Relaxed point defects in InNa7Cl8 (P4/mmm)

Each is one defect in a periodic cell, named by the atoms that it adds and removes. Nearby atoms may have rearranged, and its site needn't be the most stable one. Unless it was free, the lattice is the bulk crystal's, which may come from another functional.

Cl in place of one In atom (Cl25In2Na21, charge -2), loosely relaxed in r2SCAN+rVV10:
48
Lattice="0 -8.0559 -5.7313 8.0559 0 -5.7313 8.0559 -8.0559 5.7313" pbc="T T T"
Na 10.117 -10 -8.68
Cl 8.225 -7.921 -8.558
Cl 8.036 -3.962 -8.511
Na 3.881 -8.136 -5.776
In 7.995 -7.978 -5.784
Cl 5.682 -6.166 -5.79
Cl 13.918 -13.775 -5.717
Na 8.045 -12.024 -5.744
Na 12.036 -11.996 -5.704
Cl 5.956 -10.204 -5.719
Cl 10.178 -10.111 -5.738
Cl 10.251 -5.946 -5.659
Na 7.977 -3.444 -5.74
Cl 5.35 -2.832 -5.706
Na 6.268 -1.785 -3.372
Na 6 -5.959 -2.954
Na 10.108 -14.097 -2.885
Na 14.097 -14.04 -2.931
Cl 4.053 -12.052 -2.858
Cl 11.971 -12.144 -2.911
Cl 8.053 -12.03 -2.881
Na 6.041 -10.068 -2.858
Cl 8.118 -7.997 -2.88
Na 2.017 -6.028 -2.862
Na 10.144 -5.96 -2.86
Cl 8.057 -3.953 -2.922
Na 10.135 -10.093 -2.803
Cl 4.084 -8.053 -2.83
Cl 12.156 -8.055 -2.791
Cl 3.942 -4.141 -2.805
Na 2.105 -2.022 -2.828
Na 14.321 -9.866 -2.366
Cl 10.131 -5.816 -0.059
Cl 9.843 -14.296 -0.007
Na 11.618 -12.533 -0.037
Na 7.984 -12.178 0.043
Cl 10.017 -10.367 0.028
Cl 5.894 -10.119 0.01
Cl 15.375 -8.669 -0.027
Na 12.675 -8.172 0.003
In 8.122 -8.08 0.034
Na 4.063 -8.031 0.033
Cl 5.972 -5.919 0.041
Na 4.085 -4.053 -0.011
Cl 2.274 -2.161 0
Cl 12.164 -8.087 2.76
Cl 8.267 -7.948 2.797
Na 6.143 -6.044 3.005

Na in place of one Cl atom (Cl23In3Na22, charge +2), loosely relaxed in r2SCAN+rVV10:
48
Lattice="0 -8.0559 -5.7313 8.0559 0 -5.7313 8.0559 -8.0559 5.7313" pbc="T T T"
Cl 7.921 -8.17 -8.75
Na 10.014 -10.161 -8.624
Cl 8.011 -4.17 -8.576
Na 12.024 -12.032 -5.868
Na 4.121 -8.382 -5.867
Cl 14.057 -14.061 -5.774
Cl 5.982 -10.315 -5.752
Cl 9.978 -10.06 -5.783
Cl 5.339 -5.858 -5.8
In 7.845 -8.016 -5.702
In 0.512 -7.575 -5.719
Na 8.131 -3.976 -5.655
Na 11.991 -8.079 -5.634
Cl 10.17 -5.976 -5.446
Na 2.912 -5.348 -4.81
Na 10.079 -14.078 -3.101
Cl 12.108 -12.075 -3.124
Na 14.164 -9.987 -3.067
Cl 3.763 -7.919 -3.07
Na 13.98 -14.158 -2.951
Cl 8.036 -12.167 -2.888
Na 5.939 -10.157 -2.93
Na 10.021 -10.188 -2.934
Cl 7.94 -8.145 -2.859
Cl 7.947 -4.111 -2.897
Cl 12.051 -4.036 -2.878
Na 1.993 -2.145 -2.873
Na 5.964 -2.143 -2.895
Cl 12.034 -8.184 -2.769
Na 5.922 -6.074 -2.823
Na 10.062 -6.047 -2.776
Cl 3.914 -4.145 -2.679
Na 1.72 -6.243 -2.255
Na 12.685 -11.461 -0.649
Na 7.738 -11.987 -0.106
Cl 5.824 -10.071 -0.112
Cl 10.165 -5.927 -0.066
Cl 10.236 -10.931 0.026
Cl 14.494 -9.705 -0.03
In 8.2 -8.215 -0.004
Na 12.173 -7.945 -0.009
Cl 6.035 -6.178 0.022
Na 8.024 -4.116 -0.041
Cl 2.034 -2.092 -0.029
Na 4.05 -4.134 0.079
Cl 11.994 -8.139 2.788
Na 5.962 -6.052 2.85
Cl 8.07 -8.056 3.013

Na in place of one Cl atom (Cl23In3Na22, charge -2), relaxed in r2SCAN+rVV10:
48
Lattice="0 -8.0559 -5.7313 8.0559 0 -5.7313 8.0559 -8.0559 5.7313" pbc="T T T"
In 8.951 -7.79 -9.908
Na 10.254 -10.183 -8.38
Na 6.176 -5.601 -8.213
In 7.983 -8.039 -7.51
Cl 13.781 -14.057 -6.017
Na 11.717 -7.973 -5.814
Na 12.069 -12.108 -5.694
Na 8.088 -12.027 -5.665
Cl 10.206 -10.261 -5.581
Na 4.312 -8.034 -5.597
Na 4.008 -4.095 -5.639
Cl 6.053 -10.226 -5.528
Cl 6.053 -5.792 -5.496
Cl 10.171 -5.696 -5.457
Na 8.134 -3.667 -5.544
Na 10.059 -14.131 -3.001
Cl 8.207 -8.158 -2.973
Cl 12.023 -8.083 -2.99
Cl 8.08 -12.19 -2.853
Cl 12.096 -12.082 -2.904
Na 10.056 -10.187 -2.889
Na 14.064 -9.964 -2.914
Cl 4.08 -12.103 -2.809
Na 6.193 -10.171 -2.802
Na 6.185 -6.147 -2.826
Na 10.087 -6.075 -2.84
Cl 4.067 -4.028 -2.826
Cl 4.435 -8.166 -2.718
Cl 8.1 -4.216 -2.708
Na 6.11 -2.35 -2.544
Na 1.97 -5.591 -2.364
Cl 10.408 -14.139 -0.37
Na 11.676 -8.168 -0.284
Cl 13.772 -10.167 -0.208
Cl 2.369 -2.001 -0.211
Cl 10.033 -10.374 -0.061
Cl 10.101 -5.925 -0.055
Cl 6.029 -10.352 0.034
In 7.941 -8.149 0.011
Cl 5.907 -5.939 0.025
Na 8.075 -12.543 0.078
Na 4.093 -3.955 0.133
Na 14.218 -8.049 1.186
Cl 11.919 -8.076 2.498
Na 6.007 -6.058 2.793
Na 10.04 -9.92 2.863
Cl 8.072 -11.721 2.967
Cl 7.979 -7.974 3.03

Na in place of one Cl atom (Cl23In3Na22, charge +1, atomic moments summing to 0.4 μB), relaxed in r2SCAN+rVV10:
48
Lattice="0 -8.0559 -5.7313 8.0559 0 -5.7313 8.0559 -8.0559 5.7313" pbc="T T T"
Cl 7.956 -8.154 -8.674
Na 10.009 -10.152 -8.649
Cl 7.993 -4.143 -8.56
Na 12.028 -12.033 -5.874
Cl 13.995 -13.99 -5.786
Cl 5.956 -10.305 -5.768
Cl 10.019 -10.096 -5.793
Na 4.086 -8.337 -5.836
Cl 5.465 -5.874 -5.752
Na 12.026 -8.085 -5.675
In 7.867 -8.031 -5.733
In 0.54 -7.526 -5.731
Na 8.061 -3.941 -5.669
Cl 10.165 -5.983 -5.492
Na 2.908 -5.294 -4.912
Cl 12.065 -12.086 -3.148
Na 13.989 -14.168 -2.979
Na 10.078 -14.08 -3.019
Na 14.165 -9.997 -2.986
Na 5.965 -2.122 -2.951
Cl 8.01 -12.119 -2.906
Na 10.005 -10.157 -2.945
Na 5.928 -10.127 -2.902
Cl 7.961 -8.129 -2.856
Cl 3.874 -8.015 -2.942
Cl 7.972 -4.114 -2.877
Cl 12.05 -4.043 -2.887
Cl 12.021 -8.158 -2.807
Na 5.951 -6.08 -2.82
Na 10.061 -6.049 -2.785
Na 1.987 -2.123 -2.822
Cl 3.908 -4.174 -2.727
Na 1.766 -6.232 -2.332
Na 12.551 -11.609 -0.698
Na 7.817 -12.032 -0.094
Cl 5.86 -10.107 -0.067
Cl 10.237 -10.721 0.041
Cl 14.25 -9.929 -0.015
In 8.198 -8.192 0.027
Na 12.192 -8.013 -0.007
Cl 6.005 -6.121 0.023
Cl 10.168 -5.921 -0.043
Na 8.021 -4.107 -0.03
Cl 2.11 -2.155 -0.014
Na 4.042 -4.134 0.061
Cl 12.012 -8.138 2.806
Cl 8.064 -8.03 2.947
Na 5.97 -6.062 2.862

Na in place of one Cl atom (Cl23In3Na22, charge -1, atomic moments summing to 0.4 μB), relaxed in r2SCAN+rVV10:
48
Lattice="0 -8.0559 -5.7313 8.0559 0 -5.7313 8.0559 -8.0559 5.7313" pbc="T T T"
In 8.929 -8.088 -10.014
Na 10.383 -10.187 -8.266
In 7.986 -8.013 -7.491
Cl 13.881 -13.868 -5.836
Na 8.066 -11.981 -5.672
Na 12.034 -12.027 -5.67
Na 11.957 -8.018 -5.695
Na 3.998 -4.125 -5.683
Na 8.105 -3.944 -5.688
Cl 6.004 -10.187 -5.594
Cl 10.173 -10.155 -5.565
Na 4.257 -8.053 -5.619
Cl 6.018 -5.906 -5.62
Cl 10.212 -5.824 -5.569
Na 10.016 -14.127 -2.887
Cl 12.015 -12.064 -2.859
Na 10.035 -10.116 -2.869
Na 14.095 -10.033 -2.851
Cl 8.189 -8.079 -2.932
Cl 12.071 -8.051 -2.862
Na 6.233 -6.07 -2.879
Na 10.089 -6.027 -2.884
Cl 4.121 -12.105 -2.814
Cl 8.067 -12.129 -2.828
Na 6.193 -10.089 -2.835
Cl 8.136 -4.075 -2.796
Cl 4.075 -4.017 -2.839
Na 14.039 -13.773 -2.676
Cl 4.4 -8.051 -2.717
Na 6.045 -2.292 -2.639
Na 2.295 -5.921 -2.539
Cl 10.263 -14.119 -0.162
Cl 13.872 -10.308 -0.152
Na 11.534 -8.102 -0.221
Cl 2.245 -2.032 -0.159
Na 8.064 -12.277 0.049
Cl 10.069 -10.349 -0.03
Cl 5.961 -5.91 0.044
Cl 10.097 -5.833 -0.034
Cl 5.936 -10.178 0.06
In 7.967 -8.068 0.063
Na 4.07 -3.977 0.103
Na 14.167 -8.07 0.987
Cl 11.951 -8.06 2.552
Cl 8.089 -11.978 2.872
Na 10.022 -10.022 2.855
Na 6.056 -6.049 2.893
Cl 7.986 -8.033 3.123

In in place of one Cl atom (Cl23In4Na21, charge +2), loosely relaxed in r2SCAN+rVV10:
48
Lattice="0 -8.0559 -5.7313 8.0559 0 -5.7313 8.0559 -8.0559 5.7313" pbc="T T T"
In 6.912 -8.039 -9.531
Na 10.25 -10.274 -8.484
Cl 8.032 -4.072 -8.537
In 8.151 -8.062 -6.141
In 0.583 -8.046 -6.085
Na 8.085 -12.077 -5.655
Na 12.102 -12.052 -5.687
Cl 5.993 -10.173 -5.655
Cl 10.155 -10.138 -5.687
Na 12.099 -8.056 -5.68
Na 4.222 -8.047 -5.677
Cl 5.992 -5.905 -5.661
Cl 10.161 -5.942 -5.656
Na 4.07 -3.96 -5.659
Na 8.09 -4.048 -5.661
Cl 5.971 -2.012 -5.55
Cl 14.005 -14.077 -5.498
Cl 8.014 -8.044 -3.351
Na 10.142 -13.921 -2.973
Na 2.091 -2.157 -2.967
Na 10.023 -10 -2.88
Na 14.031 -10.015 -2.887
Cl 3.904 -8.1 -2.858
Na 6.002 -6.096 -2.869
Na 10.11 -6.008 -2.865
Cl 11.984 -16.096 -2.81
Cl 4.094 -12.139 -2.816
Cl 8.039 -12.109 -2.799
Cl 11.983 -11.865 -2.801
Na 6.028 -10.128 -2.849
Cl 12.104 -8.01 -2.817
Cl 3.94 -4.188 -2.841
Cl 8.089 -3.957 -2.825
Na 2.054 -5.999 -2.73
Na 13.797 -13.635 -2.587
Na 5.811 -2.489 -2.563
In 8.068 -8.051 -0.245
Cl 10.283 -13.993 -0.093
Cl 2.235 -2.145 -0.097
Na 8.048 -12.071 0.019
Cl 5.957 -10.167 0.028
Cl 10.159 -10.204 0.025
Na 11.959 -8.04 -0.029
Cl 5.977 -5.962 -0.005
Cl 10.183 -5.89 -0.001
Na 4.078 -4.114 0.093
Cl 8.153 -8.064 2.814
Na 6.029 -6.012 2.851

In in place of one Cl atom (Cl23In4Na21, charge -2), loosely relaxed in r2SCAN+rVV10:
48
Lattice="0 -8.0559 -5.7313 8.0559 0 -5.7313 8.0559 -8.0559 5.7313" pbc="T T T"
In 8.069 -8.091 -11.17
Cl 12.094 -12.091 -8.556
Na 10.169 -10.176 -8.634
In 8.063 -8.049 -8.589
In 8.034 -8.013 -6.027
Cl 13.918 -13.919 -5.919
Na 8.057 -11.968 -5.782
Na 11.965 -8.072 -5.789
Na 12.08 -12.081 -5.735
Na 4.026 -8.059 -5.731
Na 8.056 -4.03 -5.739
Cl 5.883 -10.263 -5.551
Cl 5.851 -5.846 -5.564
Cl 10.239 -10.246 -5.548
Cl 10.265 -5.89 -5.543
Na 10.034 -14.054 -2.893
Cl 8.054 -12.082 -2.868
Cl 12.074 -12.078 -2.911
Na 14.044 -10.036 -2.909
Cl 8.151 -8.147 -2.943
Cl 12.082 -8.055 -2.868
Na 2.097 -5.96 -2.873
Cl 4.025 -4.028 -2.867
Na 5.959 -2.102 -2.874
Na 14 -13.998 -2.834
Na 6.074 -10.111 -2.839
Na 10.113 -10.114 -2.839
Cl 4.28 -8.074 -2.825
Na 6.071 -6.067 -2.846
Na 10.12 -6.075 -2.83
Cl 8.079 -4.285 -2.818
Cl 10.222 -13.899 -0.182
Cl 13.899 -10.226 -0.197
Cl 2.201 -2.214 -0.175
Na 8.042 -12.196 0.047
Na 12.05 -12.052 -0.018
Cl 5.937 -10.169 -0.007
Cl 10.159 -10.153 -0.032
In 8.054 -8.056 0.002
Cl 5.953 -5.955 0.027
Cl 10.168 -5.941 0.002
Na 4.061 -4.063 0.016
Na 12.195 -8.041 0.055
Cl 8.031 -11.827 2.811
Na 10.039 -10.041 2.842
Cl 11.83 -8.033 2.823
Na 5.996 -5.996 2.835
Cl 7.957 -7.962 2.944

In in place of one Cl atom (Cl23In4Na21, charge -4), loosely relaxed in r2SCAN+rVV10:
48
Lattice="0 -8.0559 -5.7313 8.0559 0 -5.7313 8.0559 -8.0559 5.7313" pbc="T T T"
Na 10.122 -10.164 -8.603
In 8.063 -8.05 -8.612
Cl 12.087 -12.093 -8.523
In 7.781 -7.791 -5.995
Cl 13.925 -13.924 -5.899
Na 8.113 -11.971 -5.833
Na 11.977 -8.121 -5.834
Cl 5.601 -5.634 -5.82
Na 8.051 -4.08 -5.752
Na 12.079 -12.083 -5.736
Na 3.989 -8.06 -5.715
Cl 5.934 -10.411 -5.599
Cl 10.233 -10.241 -5.567
Cl 10.41 -5.98 -5.592
In 0.322 -8.277 -5.476
Na 6.378 -6.383 -3.296
Cl 8.052 -12.084 -2.87
Cl 12.082 -12.073 -2.942
Na 6.162 -10.103 -2.914
Cl 4.365 -8.098 -2.865
Cl 12.084 -8.058 -2.863
Na 10.106 -6.166 -2.902
Na 2.091 -5.964 -2.875
Cl 8.094 -4.37 -2.866
Cl 4.03 -4.021 -2.869
Na 5.978 -2.085 -2.863
Na 9.945 -14.069 -2.812
Na 14.028 -14.02 -2.844
Na 10.198 -10.195 -2.819
Na 14.057 -9.952 -2.828
Cl 8.367 -8.367 -2.774
Cl 10.142 -13.699 -0.13
Cl 13.805 -10.154 -0.14
Na 4.182 -4.207 -0.13
Cl 5.894 -10.206 -0.007
Cl 10.144 -10.082 0.037
In 8.05 -8.053 -0.008
Cl 5.993 -5.992 -0.041
Cl 10.206 -5.905 0.007
Na 7.966 -12.167 0.093
Na 11.934 -11.887 0.117
Na 12.195 -7.996 0.108
Cl 2.379 -2.485 0.087
Cl 7.736 -7.762 2.761
Na 5.914 -5.92 2.814
Cl 8.016 -11.735 2.851
Cl 11.758 -8.011 2.875
Na 9.745 -9.732 3.277

In in place of one Cl atom (Cl23In4Na21, charge +1, atomic moments summing to 0.4 μB), loosely relaxed in r2SCAN+rVV10:
48
Lattice="0 -8.0559 -5.7313 8.0559 0 -5.7313 8.0559 -8.0559 5.7313" pbc="T T T"
In 7.415 -8.055 -9.295
Na 10.276 -10.234 -8.534
Cl 7.993 -4.136 -8.515
In 8.146 -8.07 -6.206
Na 8.086 -12.077 -5.674
Na 12.116 -12.101 -5.697
Cl 10.168 -10.151 -5.702
Na 12.111 -8.064 -5.667
Cl 10.159 -5.986 -5.678
Cl 6.004 -5.925 -5.666
Cl 2.245 -5.811 -5.677
Na 8.091 -4.021 -5.656
Na 4.118 -3.914 -5.67
Cl 5.994 -10.162 -5.647
Na 4.126 -8.04 -5.646
Cl 6.06 -2.004 -5.587
Cl 14.074 -14.081 -5.515
Cl 8.027 -8.028 -3.56
Na 10.038 -13.976 -2.908
Na 10.018 -9.992 -2.851
Na 14.02 -10.043 -2.867
Na 6.04 -6.042 -2.864
Na 10.093 -6.01 -2.853
Na 1.95 -2.112 -2.883
Cl 8.035 -12.082 -2.797
Cl 11.96 -11.899 -2.818
Na 6.028 -10.126 -2.839
Cl 4.032 -8.087 -2.821
Cl 12.054 -8.027 -2.79
Na 2.092 -6.035 -2.835
Cl 3.941 -4.134 -2.81
Cl 12.154 -4.113 -2.807
Cl 8.039 -3.908 -2.802
Na 13.694 -13.812 -2.651
Na 5.698 -2.268 -2.621
In 8.671 -16.067 -0.427
In 8.08 -8.075 -0.359
Cl 5.949 -10.193 0.025
Cl 5.984 -5.959 -0.01
Cl 10.182 -5.915 0.039
Na 8.076 -12.079 0.068
Cl 10.189 -10.159 0.089
Na 12.069 -8.046 0.091
Na 4.076 -4.115 0.095
Cl 2.217 -2.221 0.078
Cl 7.884 -8.084 2.357
Na 6.026 -6.056 2.852
Cl 11.802 -8.04 3.009

In in place of one Cl atom (Cl23In4Na21, charge -1, atomic moments summing to 1.2 μB), loosely relaxed in r2SCAN+rVV10:
48
Lattice="0 -8.0559 -5.7313 8.0559 0 -5.7313 8.0559 -8.0559 5.7313" pbc="T T T"
In 8.088 -8.087 -11.394
Na 10.226 -10.219 -8.604
In 8.055 -8.056 -8.607
Cl 13.959 -13.965 -5.767
Na 8.064 -12.053 -5.773
Na 12.055 -8.063 -5.768
In 8.02 -8.024 -5.791
Na 12.08 -12.081 -5.735
Cl 5.908 -10.228 -5.687
Cl 10.203 -10.201 -5.698
Na 4.028 -8.057 -5.734
Cl 5.872 -5.869 -5.702
Cl 10.226 -5.91 -5.689
Na 8.055 -4.029 -5.735
Na 10.037 -14.065 -2.872
Na 13.936 -13.946 -2.864
Cl 8.054 -12.084 -2.867
Cl 12.034 -12.038 -2.881
Na 6.073 -10.102 -2.862
Na 10.081 -10.081 -2.867
Na 14.059 -10.043 -2.864
Cl 4.166 -8.069 -2.871
Cl 12.082 -8.055 -2.868
Na 6.078 -6.064 -2.899
Na 10.105 -6.064 -2.873
Na 2.149 -5.911 -2.87
Cl 8.075 -4.158 -2.871
Cl 4.027 -4.028 -2.867
Na 5.904 -2.145 -2.868
Cl 8.125 -8.114 -2.8
Cl 10.202 -13.939 -0.048
Na 8.046 -12.115 0.037
Na 12.057 -12.058 -0.017
Cl 5.916 -10.197 0
Cl 10.179 -10.185 0.009
Cl 13.939 -10.202 -0.048
In 8.054 -8.055 -0.003
Na 12.106 -8.051 0.028
Cl 5.93 -5.927 -0.013
Cl 10.193 -5.914 -0.004
Na 4.053 -4.053 0.016
Cl 2.18 -2.186 -0.034
Cl 7.983 -7.995 2.803
Cl 8.033 -11.952 2.866
Na 10.031 -10.05 2.893
Cl 11.944 -8.043 2.866
Na 6.025 -6.026 2.865
Cl 4.072 -4.07 2.877

In in place of one Cl atom (Cl23In4Na21, charge -3, atomic moments summing to 0.5 μB), loosely relaxed in r2SCAN+rVV10:
48
Lattice="0 -8.0559 -5.7313 8.0559 0 -5.7313 8.0559 -8.0559 5.7313" pbc="T T T"
In 8.15 -8.13 -11.233
Na 10.144 -10.163 -8.653
Cl 12.089 -12.094 -8.561
In 8.058 -8.056 -8.61
In 7.966 -7.977 -5.979
Cl 13.91 -13.899 -5.9
Na 8.076 -11.954 -5.804
Na 11.955 -8.083 -5.805
Na 12.077 -12.085 -5.734
Na 4.004 -8.057 -5.718
Na 8.054 -4.048 -5.745
Cl 5.866 -10.319 -5.578
Cl 10.256 -10.261 -5.567
Cl 10.315 -5.893 -5.569
Cl 5.774 -5.788 -5.614
Na 9.992 -14.061 -2.865
Cl 8.053 -12.08 -2.868
Cl 12.075 -12.071 -2.905
Na 6.117 -10.105 -2.87
Na 14.06 -9.994 -2.867
Cl 12.085 -8.056 -2.865
Na 6.122 -6.126 -2.924
Na 10.105 -6.119 -2.864
Na 2.088 -5.947 -2.874
Cl 4.029 -4.025 -2.867
Na 5.967 -2.098 -2.862
Na 14.013 -14.014 -2.809
Na 10.118 -10.118 -2.841
Cl 8.203 -8.2 -2.806
Cl 4.303 -8.09 -2.846
Cl 8.085 -4.31 -2.845
Cl 10.223 -13.824 -0.157
Cl 13.872 -10.239 -0.163
Cl 2.25 -2.294 -0.118
Na 12.027 -12.011 0.01
Cl 5.909 -10.194 -0.006
Cl 10.18 -10.144 0.007
In 8.057 -8.052 -0.01
Cl 5.944 -5.946 -0.008
Cl 10.193 -5.924 0.004
Na 4.083 -4.096 -0.013
Na 8.03 -12.2 0.067
Na 12.233 -8.037 0.08
Cl 8.023 -11.799 2.83
Cl 7.905 -7.909 2.785
Na 5.989 -5.99 2.838
Na 9.988 -9.986 2.924
Cl 11.806 -8.021 2.86

In in place of one Cl atom (Cl23In4Na21, charge +3, atomic moments summing to 0.8 μB), loosely relaxed in r2SCAN+rVV10:
48
Lattice="0 -8.0559 -5.7313 8.0559 0 -5.7313 8.0559 -8.0559 5.7313" pbc="T T T"
In 8.043 -8.036 -11.401
Na 10.545 -10.643 -8.603
In 8.405 -8.448 -8.565
Na 3.918 -8.026 -5.762
Na 8.026 -3.921 -5.769
Cl 14.167 -14.169 -5.73
Na 12.123 -12.123 -5.692
Na 8.05 -12.044 -5.683
Cl 10.086 -10.109 -5.672
Na 12.038 -8.054 -5.703
In 8.035 -8.025 -5.702
Cl 5.937 -9.994 -5.615
Cl 6.017 -6.009 -5.646
Cl 10.005 -5.928 -5.614
Cl 8.004 -7.991 -3.038
Cl 12.081 -16.024 -2.876
Na 10.124 -14.021 -2.914
Na 13.917 -13.924 -2.876
Cl 8.122 -12.147 -2.891
Cl 12.061 -12.062 -2.868
Cl 16.022 -12.095 -2.881
Na 14.021 -10.123 -2.914
Cl 12.146 -8.124 -2.899
Na 6.111 -5.809 -2.877
Na 2.036 -5.615 -2.861
Cl 4.043 -4.027 -2.894
Na 5.632 -2.016 -2.859
Na 6.175 -10.299 -2.842
Na 10.137 -10.137 -2.832
Cl 3.109 -8.085 -2.837
Na 10.301 -6.175 -2.843
Cl 8.018 -3.332 -2.842
Cl 5.949 -5.943 -0.161
Na 8.055 -12.052 -0.052
Na 12.093 -12.091 -0.07
Cl 5.903 -10.157 -0.1
Na 12.051 -8.056 -0.051
Cl 10.157 -5.907 -0.099
Cl 2.093 -2.106 -0.054
Cl 10.042 -14.059 -0.022
Cl 10.181 -10.183 0.01
Cl 14.072 -10.033 -0.02
In 8.066 -8.068 0.048
Na 4.056 -4.049 -0.005
Na 10.093 -10.089 2.834
Na 6.155 -6.157 2.778
Cl 4.294 -4.289 2.85
Cl 8.108 -8.108 3.2

In in place of one Na atom (Cl24In4Na20, charge +2), relaxed in r2SCAN+rVV10:
48
Lattice="0 -8.0559 -5.7313 8.0559 0 -5.7313 8.0559 -8.0559 5.7313" pbc="T T T"
Na 10.123 -10.114 -8.662
Cl 4.081 -8.075 -8.582
Cl 8.068 -4.082 -8.388
Cl 8.064 -8.052 -8.237
Cl 13.828 -14.123 -5.786
Cl 6.221 -9.906 -5.752
Cl 9.876 -9.883 -5.762
Na 4.05 -8.132 -5.751
Cl 2.394 -6.04 -5.771
Na 12.015 -12.118 -5.724
In 8.055 -8.059 -5.74
In 0.026 -8.027 -5.709
Cl 6.24 -6.232 -5.712
Cl 9.895 -6.21 -5.722
Na 4.104 -4.001 -5.743
Na 8.085 -3.977 -5.663
Cl 6.031 -2.135 -5.744
Cl 8.053 -8.06 -3.229
Cl 8.049 -12.034 -3.089
Na 2.102 -5.982 -2.958
Na 10.137 -14.068 -2.883
Na 14.015 -14.051 -2.942
Cl 12.086 -12.086 -2.87
Na 14.035 -10.102 -2.862
Cl 4.03 -8.058 -2.871
Cl 12.036 -8.04 -2.894
Cl 8.059 -4.031 -2.871
Na 5.983 -2.065 -2.943
Na 2.075 -2.049 -2.858
Na 5.962 -10.132 -2.792
Na 10.153 -10.125 -2.801
Na 5.987 -6 -2.81
Na 10.143 -5.991 -2.797
Cl 4.059 -4.042 -2.832
Na 8.026 -4.081 -0.08
In 8.057 -12.085 -0.006
Cl 5.665 -10.075 0.025
Cl 10.346 -10.049 0.043
In 8.035 -8.093 -0.031
Na 12.084 -8.056 -0.009
Na 4.013 -7.982 0.006
Cl 5.903 -5.911 0.003
Cl 10.082 -5.925 0.001
Na 4.032 -4.025 -0.004
Cl 2.158 -2.149 -0.015
Na 5.996 -6.01 2.845
Cl 4.005 -4.016 2.822
Cl 8.059 -8.059 2.861
